Relaxed structures from a DFT study of Ta(NMe2)5 adsorbed on bare α-quartz SiO2(0001), closed by siloxane bridges

They can include metastable forms and reference structures, such as a clean host or a free molecule. Learned potentials proposed many of the starting structures, and made any amorphous part.

A slab (C10H44N5O77Si35Ta), relaxed in r2SCAN+rVV10 with the first 56 atoms held:
172
Lattice="12.8783 0 0 -6.4392 11.153 0 0 0 32" pbc="T T F"
O 4.898 0.035 5
H 0.004 0.703 5.009
O 0.299 1.628 5
H 8.283 2.296 5.009
O 8.578 3.221 5
H 3.683 3.89 5.009
O 3.978 4.815 5
H -0.916 5.483 5.009
O -0.621 6.408 5
H 7.363 7.076 5.009
O 7.658 8.001 5
H 2.764 8.669 5.009
O 3.058 9.595 5
H -1.836 10.263 5.009
H 6.634 0.006 5.192
H 2.035 1.599 5.192
H 10.314 3.192 5.192
H 5.714 4.786 5.192
H 1.115 6.379 5.192
H -3.485 7.972 5.192
H 4.794 9.565 5.192
O 7.541 0.274 5.441
O 2.942 1.867 5.441
O -1.658 3.46 5.441
O 6.621 5.053 5.441
O 2.022 6.647 5.441
O -2.578 8.24 5.441
O 5.701 9.833 5.441
Si 4.106 0.968 6.098
Si -0.493 2.562 6.098
Si 7.786 4.155 6.098
Si 3.187 5.748 6.098
Si -1.413 7.341 6.098
Si 6.866 8.935 6.098
Si 2.267 10.528 6.098
O 9.677 0.513 6.697
O 5.077 2.107 6.697
O 0.478 3.7 6.697
O 8.757 5.293 6.697
O 4.157 6.887 6.697
O -0.442 8.48 6.697
O -5.042 10.073 6.697
O -0.869 1.538 7.291
O 7.41 3.131 7.291
O 2.81 4.724 7.291
O -1.789 6.317 7.291
O 6.49 7.911 7.291
O 1.891 9.504 7.291
O -2.709 11.097 7.291
Si 10.744 0.739 7.89
Si 6.144 2.333 7.89
Si 1.545 3.926 7.89
Si -3.054 5.519 7.89
Si 5.224 7.113 7.89
Si 0.625 8.706 7.89
Si -3.974 10.299 7.89
O 6.547 0.88 8.454
O 1.941 2.473 8.459
O 10.224 4.067 8.458
O 5.62 5.659 8.457
O 1.027 7.254 8.457
O -3.57 8.846 8.45
O 4.706 10.441 8.459
O 10.149 1.573 9.132
O 5.548 3.166 9.132
O 0.955 4.762 9.134
O -3.648 6.353 9.132
O 4.639 7.949 9.136
O 0.037 9.541 9.135
O -4.56 11.133 9.137
Si 1.863 1.481 9.722
Si 10.139 3.072 9.718
Si 5.536 4.665 9.717
Si 0.943 6.263 9.719
Si -3.658 7.855 9.712
Si 4.624 9.45 9.722
Si 0.024 11.043 9.717
O 7.706 0.247 10.688
O 0.553 1.58 10.676
O 3.106 1.845 10.69
O 8.83 3.181 10.671
O -1.492 3.42 10.687
O 4.226 4.774 10.671
O 6.782 5.013 10.685
O -0.37 6.373 10.668
O 2.186 6.616 10.691
O 7.903 7.971 10.653
O -2.413 8.202 10.684
O 3.311 9.552 10.671
O 5.864 9.811 10.694
O -1.29 11.149 10.663
Si 7.831 0.322 12.303
Si 0.511 1.432 12.301
Si 3.234 1.917 12.306
Si 8.789 3.029 12.297
Si -1.363 3.502 12.301
Si 4.189 4.623 12.296
Si 6.913 5.099 12.299
Si -0.413 6.215 12.293
Si 2.313 6.693 12.306
Si 7.863 7.811 12.276
Si -2.287 8.285 12.298
Si 3.266 9.401 12.296
Si 5.99 9.881 12.31
Si -1.333 10.995 12.288
O 8.862 1.477 12.711
O 4.266 3.072 12.712
O -0.33 4.66 12.691
O 7.947 6.259 12.681
O 3.341 7.85 12.713
O -1.255 9.442 12.698
O -5.855 11.034 12.72
O 3.76 0.498 12.849
O 6.375 0.603 12.929
O -0.836 2.089 12.86
O 1.781 2.193 12.94
O 7.446 3.689 12.861
O 10.063 3.785 12.934
O 2.842 5.278 12.861
O 5.461 5.383 12.933
O -1.758 6.871 12.859
O 0.858 6.973 12.934
O 6.519 8.461 12.852
O -3.745 8.572 12.915
O 1.918 10.057 12.852
O 4.536 10.159 12.941
H 9.408 5.494 14.932
H -3.721 10.151 14.998
H -3.835 7.218 15.101
H 0.229 10.107 15.052
H 0.473 5.445 15.23
H 0.483 8.361 15.181
H -2.04 10.386 15.507
H -1.258 5.22 15.555
C 9.037 6.263 15.627
C 0.506 9.296 15.742
H 7.992 6.003 15.861
C -3.061 10.271 15.868
C -0.281 5.33 16.023
H 1.546 9.491 16.052
H 7.682 8.807 16.23
H 3.08 0.054 16.366
H -0.038 4.391 16.546
H 1.804 6.818 16.565
N -3.039 6.348 16.821
N -3.165 9.137 16.765
N -0.262 6.463 16.924
N -0.381 9.24 16.878
H 5.837 0.199 16.974
H 10.096 4.242 16.958
C -4.563 8.948 17.119
C 1.098 6.666 17.396
Ta -1.735 7.808 17.37
C 9.784 5.106 17.565
H -4.947 9.834 17.645
C -0.351 10.49 17.61
H 8.188 8.081 17.768
H 8.757 4.905 17.906
H 1.446 5.781 17.951
H 0.654 10.675 18.02
H 1.16 7.531 18.056
H -2.449 5.144 18.444
H -1.056 10.477 18.443
N -1.816 7.841 19.348
H -3.159 9.454 19.46
H -0.492 6.233 19.631
C -2.619 8.774 20.117
C -1.088 6.933 20.215
H -3.351 8.243 20.742
H -1.778 6.355 20.845
H -1.987 9.373 20.789
H -0.414 7.485 20.886

A slab (C10H44N5O77Si35Ta), relaxed in r2SCAN+rVV10 with the first 56 atoms held:
172
Lattice="12.8783 0 0 -6.4392 11.153 0 0 0 32" pbc="T T F"
O 4.898 0.035 5
H 0.004 0.703 5.009
O 0.299 1.628 5
H 8.283 2.296 5.009
O 8.578 3.221 5
H 3.683 3.89 5.009
O 3.978 4.815 5
H -0.916 5.483 5.009
O -0.621 6.408 5
H 7.363 7.076 5.009
O 7.658 8.001 5
H 2.764 8.669 5.009
O 3.058 9.595 5
H -1.836 10.263 5.009
H 6.634 0.006 5.192
H 2.035 1.599 5.192
H 10.314 3.192 5.192
H 5.714 4.786 5.192
H 1.115 6.379 5.192
H -3.485 7.972 5.192
H 4.794 9.565 5.192
O 7.541 0.274 5.441
O 2.942 1.867 5.441
O -1.658 3.46 5.441
O 6.621 5.053 5.441
O 2.022 6.647 5.441
O -2.578 8.24 5.441
O 5.701 9.833 5.441
Si 4.106 0.968 6.098
Si -0.493 2.562 6.098
Si 7.786 4.155 6.098
Si 3.187 5.748 6.098
Si -1.413 7.341 6.098
Si 6.866 8.935 6.098
Si 2.267 10.528 6.098
O 9.677 0.513 6.697
O 5.077 2.107 6.697
O 0.478 3.7 6.697
O 8.757 5.293 6.697
O 4.157 6.887 6.697
O -0.442 8.48 6.697
O -5.042 10.073 6.697
O -0.869 1.538 7.291
O 7.41 3.131 7.291
O 2.81 4.724 7.291
O -1.789 6.317 7.291
O 6.49 7.911 7.291
O 1.891 9.504 7.291
O -2.709 11.097 7.291
Si 10.744 0.739 7.89
Si 6.144 2.333 7.89
Si 1.545 3.926 7.89
Si -3.054 5.519 7.89
Si 5.224 7.113 7.89
Si 0.625 8.706 7.89
Si -3.974 10.299 7.89
O 6.54 0.879 8.455
O 1.943 2.473 8.458
O 10.224 4.067 8.458
O 5.627 5.661 8.455
O 1.023 7.252 8.454
O -3.577 8.845 8.455
O 4.711 10.441 8.456
O 10.151 1.573 9.133
O 5.555 3.168 9.134
O 0.954 4.76 9.134
O -3.644 6.354 9.134
O 4.635 7.948 9.134
O 0.039 9.541 9.136
O -4.566 11.133 9.133
Si 1.86 1.48 9.718
Si 10.14 3.073 9.719
Si 5.544 4.669 9.717
Si 0.939 6.261 9.716
Si -3.659 7.855 9.718
Si 4.625 9.449 9.717
Si 0.022 11.042 9.719
O 7.704 0.256 10.686
O 0.548 1.582 10.669
O 3.106 1.833 10.687
O 8.83 3.181 10.671
O -1.493 3.423 10.689
O 4.23 4.778 10.663
O 6.787 5.022 10.688
O -0.373 6.367 10.665
O 2.182 6.619 10.686
O 7.908 7.957 10.67
O -2.416 8.217 10.686
O 3.31 9.559 10.662
O 5.866 9.801 10.692
O -1.289 11.143 10.671
Si 7.831 0.324 12.302
Si 0.508 1.43 12.294
Si 3.233 1.911 12.302
Si 8.789 3.029 12.296
Si -1.365 3.502 12.303
Si 4.187 4.622 12.288
Si 6.913 5.098 12.304
Si -0.415 6.211 12.29
Si 2.309 6.692 12.3
Si 7.866 7.805 12.295
Si -2.29 8.286 12.301
Si 3.265 9.403 12.286
Si 5.99 9.876 12.308
Si -1.331 10.992 12.296
O 8.864 1.477 12.711
O 4.266 3.069 12.698
O -0.33 4.658 12.699
O 7.943 6.254 12.71
O 3.341 7.851 12.698
O -1.257 9.44 12.711
O -5.857 11.032 12.712
O 2.84 5.276 12.848
O -1.766 6.865 12.843
O 1.917 10.057 12.841
O 3.761 0.496 12.857
O 6.378 0.598 12.937
O -0.837 2.087 12.859
O 1.779 2.19 12.93
O 7.441 3.683 12.857
O 10.061 3.786 12.935
O 5.458 5.378 12.93
O 0.855 6.967 12.933
O 6.518 8.459 12.858
O -3.742 8.565 12.935
O 4.535 10.156 12.936
H 0.395 8.906 14.928
H 4.587 7.204 15.033
H 2.946 3.588 15.081
H 2.098 8.48 15.141
H 1.261 4.109 15.196
H -1.323 5.304 15.218
H 4.149 5.563 15.538
H -0.838 6.977 15.559
C 1.227 8.896 15.648
C 2.09 3.687 15.766
C 4.464 6.539 15.901
H 1.444 9.948 15.897
C -1.151 6.041 16.018
H 1.817 2.664 16.073
H 5.459 6.437 16.361
H 4.038 9.076 16.372
H -2.126 6.199 16.505
H -0.68 3.535 16.617
N 3.499 7.072 16.841
N 0.918 8.128 16.828
N 2.418 4.512 16.901
H -1.101 8.792 16.898
H 4.434 3.842 16.987
N -0.155 5.568 16.953
C 3.91 8.409 17.238
C -0.543 4.254 17.44
Ta 1.681 6.336 17.408
C -0.206 8.706 17.535
C 3.544 3.96 17.626
H 4.879 8.372 17.757
H 3.178 8.862 17.908
H 0.037 9.72 17.885
H 3.299 2.963 18.022
H -1.501 4.313 17.976
H 0.207 3.85 18.12
H -0.477 8.105 18.404
H 3.822 4.597 18.466
N 1.716 6.393 19.389
H 3.759 6.866 19.537
H -0.32 5.932 19.639
C 0.562 6.156 20.238
C 2.897 6.69 20.179
H 2.741 7.583 20.8
H 0.741 5.311 20.918
H 3.135 5.857 20.856
H 0.343 7.036 20.858

A slab (C10H44N5O77Si35Ta), relaxed in r2SCAN+rVV10 with the first 56 atoms held:
172
Lattice="12.8783 0 0 -6.4392 11.153 0 0 0 32" pbc="T T F"
O 4.898 0.035 5
H 0.004 0.703 5.009
O 0.299 1.628 5
H 8.283 2.296 5.009
O 8.578 3.221 5
H 3.683 3.89 5.009
O 3.978 4.815 5
H -0.916 5.483 5.009
O -0.621 6.408 5
H 7.363 7.076 5.009
O 7.658 8.001 5
H 2.764 8.669 5.009
O 3.058 9.595 5
H -1.836 10.263 5.009
H 6.634 0.006 5.192
H 2.035 1.599 5.192
H 10.314 3.192 5.192
H 5.714 4.786 5.192
H 1.115 6.379 5.192
H -3.485 7.972 5.192
H 4.794 9.565 5.192
O 7.541 0.274 5.441
O 2.942 1.867 5.441
O -1.658 3.46 5.441
O 6.621 5.053 5.441
O 2.022 6.647 5.441
O -2.578 8.24 5.441
O 5.701 9.833 5.441
Si 4.106 0.968 6.098
Si -0.493 2.562 6.098
Si 7.786 4.155 6.098
Si 3.187 5.748 6.098
Si -1.413 7.341 6.098
Si 6.866 8.935 6.098
Si 2.267 10.528 6.098
O 9.677 0.513 6.697
O 5.077 2.107 6.697
O 0.478 3.7 6.697
O 8.757 5.293 6.697
O 4.157 6.887 6.697
O -0.442 8.48 6.697
O -5.042 10.073 6.697
O -0.869 1.538 7.291
O 7.41 3.131 7.291
O 2.81 4.724 7.291
O -1.789 6.317 7.291
O 6.49 7.911 7.291
O 1.891 9.504 7.291
O -2.709 11.097 7.291
Si 10.744 0.739 7.89
Si 6.144 2.333 7.89
Si 1.545 3.926 7.89
Si -3.054 5.519 7.89
Si 5.224 7.113 7.89
Si 0.625 8.706 7.89
Si -3.974 10.299 7.89
O 6.541 0.881 8.461
O 1.954 2.475 8.454
O 10.219 4.064 8.452
O 5.625 5.662 8.461
O 1.035 7.255 8.452
O -3.576 8.847 8.459
O 4.703 10.439 8.456
O 10.146 1.571 9.131
O 5.555 3.17 9.134
O 0.954 4.762 9.134
O -3.639 6.354 9.136
O 4.626 7.946 9.131
O 0.034 9.54 9.134
O -4.564 11.135 9.133
Si 1.866 1.484 9.715
Si 10.133 3.072 9.713
Si 5.542 4.669 9.722
Si 0.948 6.264 9.714
Si -3.655 7.855 9.721
Si 4.617 9.445 9.716
Si 0.021 11.04 9.722
O 7.703 0.24 10.693
O 0.549 1.601 10.655
O 3.107 1.831 10.692
O 8.824 3.182 10.666
O -1.498 3.423 10.679
O 4.229 4.772 10.673
O 6.784 5.024 10.694
O -0.369 6.387 10.655
O 2.189 6.612 10.69
O 7.912 7.956 10.673
O -2.414 8.216 10.693
O 3.307 9.553 10.669
O 5.864 9.794 10.681
O -1.29 11.142 10.674
Si 7.832 0.321 12.308
Si 0.507 1.439 12.279
Si 3.231 1.909 12.308
Si 8.788 3.031 12.291
Si -1.364 3.505 12.292
Si 4.186 4.619 12.298
Si 6.91 5.098 12.31
Si -0.41 6.218 12.278
Si 2.313 6.692 12.306
Si 7.868 7.805 12.298
Si -2.286 8.284 12.308
Si 3.269 9.402 12.294
Si 5.996 9.878 12.295
Si -1.332 10.991 12.299
O 8.864 1.479 12.704
O 4.263 3.066 12.71
O -0.321 4.661 12.664
O 7.941 6.255 12.716
O 3.344 7.85 12.709
O -1.256 9.44 12.717
O -5.846 11.037 12.675
O -0.84 2.088 12.847
O -1.758 6.863 12.849
O 3.758 0.493 12.859
O 6.378 0.598 12.939
O 1.773 2.197 12.927
O 7.443 3.683 12.859
O 10.062 3.791 12.926
O 2.841 5.276 12.861
O 5.457 5.376 12.941
O 0.858 6.973 12.931
O 6.52 8.463 12.853
O -3.74 8.561 12.941
O 1.927 10.06 12.862
O 4.544 10.162 12.928
H 10.209 0.664 14.967
H -5.06 9.922 15.086
H 0.572 3.644 15.249
H -1.107 4.219 15.161
H 6.112 10.39 15.244
H 3.188 2.339 15.313
H 10.604 2.293 15.53
H 2.618 0.692 15.641
C -0.238 4.093 15.827
C 6.963 9.967 15.78
C 10.265 1.311 15.854
H 6.718 8.927 16.048
C 2.96 1.613 16.109
H 0.07 5.11 16.121
H 9.242 1.405 16.248
H 4.125 9.925 16.357
H 3.909 1.413 16.628
H 2.561 4.148 16.641
N 11.163 0.755 16.847
N -5.618 10.759 16.947
N 1.96 2.143 17.012
N -0.574 3.285 16.971
H 10.293 3.966 17.051
H -3.615 10.059 17.074
C 4.247 10.588 17.228
Ta 0.102 1.435 17.473
C 2.39 3.453 17.476
C -1.694 3.859 17.688
C -4.52 10.175 17.69
H 3.262 10.664 17.71
H 4.935 10.108 17.924
H 3.34 3.37 18.023
H 1.648 3.897 18.141
H -1.442 4.863 18.061
H -4.791 9.174 18.059
H 10.908 3.242 18.544
H -4.256 10.791 18.551
N 0.031 1.396 19.453
H 10.868 0.905 19.562
H 2.057 1.882 19.736
C 11.718 1.085 20.22
C 1.166 1.653 20.32
H 11.869 0.191 20.84
H 11.459 1.913 20.895
H 1.384 0.78 20.952
H 0.965 2.501 20.989

A slab (C10H44N5O77Si35Ta), relaxed in r2SCAN+rVV10 with the first 56 atoms held:
172
Lattice="12.8783 0 0 -6.4392 11.153 0 0 0 32" pbc="T T F"
O 4.898 0.035 5
H 0.004 0.703 5.009
O 0.299 1.628 5
H 8.283 2.296 5.009
O 8.578 3.221 5
H 3.683 3.89 5.009
O 3.978 4.815 5
H -0.916 5.483 5.009
O -0.621 6.408 5
H 7.363 7.076 5.009
O 7.658 8.001 5
H 2.764 8.669 5.009
O 3.058 9.595 5
H -1.836 10.263 5.009
H 6.634 0.006 5.192
H 2.035 1.599 5.192
H 10.314 3.192 5.192
H 5.714 4.786 5.192
H 1.115 6.379 5.192
H -3.485 7.972 5.192
H 4.794 9.565 5.192
O 7.541 0.274 5.441
O 2.942 1.867 5.441
O -1.658 3.46 5.441
O 6.621 5.053 5.441
O 2.022 6.647 5.441
O -2.578 8.24 5.441
O 5.701 9.833 5.441
Si 4.106 0.968 6.098
Si -0.493 2.562 6.098
Si 7.786 4.155 6.098
Si 3.187 5.748 6.098
Si -1.413 7.341 6.098
Si 6.866 8.935 6.098
Si 2.267 10.528 6.098
O 9.677 0.513 6.697
O 5.077 2.107 6.697
O 0.478 3.7 6.697
O 8.757 5.293 6.697
O 4.157 6.887 6.697
O -0.442 8.48 6.697
O -5.042 10.073 6.697
O -0.869 1.538 7.291
O 7.41 3.131 7.291
O 2.81 4.724 7.291
O -1.789 6.317 7.291
O 6.49 7.911 7.291
O 1.891 9.504 7.291
O -2.709 11.097 7.291
Si 10.744 0.739 7.89
Si 6.144 2.333 7.89
Si 1.545 3.926 7.89
Si -3.054 5.519 7.89
Si 5.224 7.113 7.89
Si 0.625 8.706 7.89
Si -3.974 10.299 7.89
O 6.549 0.881 8.455
O 1.943 2.474 8.46
O 10.225 4.067 8.457
O 5.625 5.661 8.458
O 1.025 7.253 8.455
O -3.579 8.845 8.454
O 4.706 10.441 8.461
O 10.15 1.573 9.132
O 5.556 3.168 9.135
O 0.955 4.761 9.133
O -3.649 6.352 9.132
O 4.635 7.949 9.135
O 0.033 9.541 9.133
O -4.561 11.135 9.136
Si 1.862 1.482 9.722
Si 10.139 3.073 9.717
Si 5.545 4.668 9.719
Si 0.942 6.261 9.716
Si -3.661 7.853 9.716
Si 4.624 9.448 9.722
Si 0.024 11.042 9.717
O 5.149 0.008 10.662
O 7.706 0.235 10.691
O 0.552 1.584 10.675
O 3.104 1.841 10.694
O 8.825 3.178 10.664
O -1.494 3.422 10.687
O 4.232 4.771 10.669
O 6.786 5.025 10.691
O -0.369 6.365 10.666
O 2.188 6.618 10.684
O 7.907 7.958 10.669
O -2.415 8.208 10.681
O 3.312 9.553 10.673
O 5.866 9.802 10.695
Si 7.831 0.314 12.306
Si 0.509 1.432 12.3
Si 3.233 1.911 12.309
Si 8.783 3.023 12.289
Si -1.368 3.501 12.302
Si 4.19 4.618 12.293
Si 6.913 5.1 12.307
Si -0.413 6.212 12.291
Si 2.313 6.691 12.298
Si 7.87 7.808 12.294
Si -2.283 8.288 12.295
Si 3.268 9.398 12.298
Si 5.993 9.877 12.31
Si -1.331 10.997 12.287
O 8.862 1.472 12.706
O 4.265 3.068 12.713
O -0.339 4.66 12.705
O 7.946 6.256 12.71
O 3.345 7.845 12.708
O -1.245 9.442 12.681
O -5.855 11.034 12.716
O 2.838 5.271 12.846
O -1.76 6.871 12.845
O 3.761 0.493 12.854
O 6.378 0.599 12.934
O -0.837 2.089 12.861
O 1.78 2.191 12.942
O 7.44 3.682 12.855
O 10.055 3.779 12.926
O 5.458 5.379 12.936
O 0.859 6.969 12.929
O 6.524 8.462 12.86
O -3.736 8.57 12.928
O 1.921 10.052 12.861
O 4.539 10.154 12.941
H -3.038 5.694 14.701
H 1.219 4.508 14.931
H -0.431 8.054 15.103
H 2.359 6.604 15.195
H -1.619 9.32 15.468
H 0.114 9.684 15.518
H -3.816 7.77 15.629
H -2.005 4.62 15.655
C -2.808 5.357 15.718
C -0.635 8.91 15.747
C 1.03 4.528 16.011
H 9.175 4.838 16.096
H 0.144 3.929 16.22
C 2.049 6.682 16.244
H 1.888 4.047 16.504
N 0.853 5.892 16.484
N -2.421 6.479 16.546
H 1.87 7.733 16.468
C -3.493 7.445 16.629
H 2.892 6.331 16.856
H 8.496 7.026 17.128
N -0.588 8.536 17.148
H -3.178 8.326 17.19
Ta -0.678 6.538 17.577
H -1.71 10.239 17.688
H 0.035 10.423 17.873
C -0.792 9.703 17.975
H 10.162 3.221 18.221
H 9.519 4.877 18.247
N -1.274 4.76 18.387
H -0.285 2.926 18.724
C 10.29 4.225 18.654
H 1.621 8.121 18.728
H 0.729 4.367 18.914
H -0.879 9.421 19.022
C -0.272 3.966 19.079
N -0.057 7.065 19.432
H 10.114 4.123 19.736
C 1.133 7.857 19.667
H -0.451 3.941 20.164
H 0.913 8.794 20.202
H 1.852 7.298 20.282
H -1.603 6.153 20.518
C -0.743 6.803 20.677
H -1.103 7.734 21.144
H -0.075 6.322 21.407
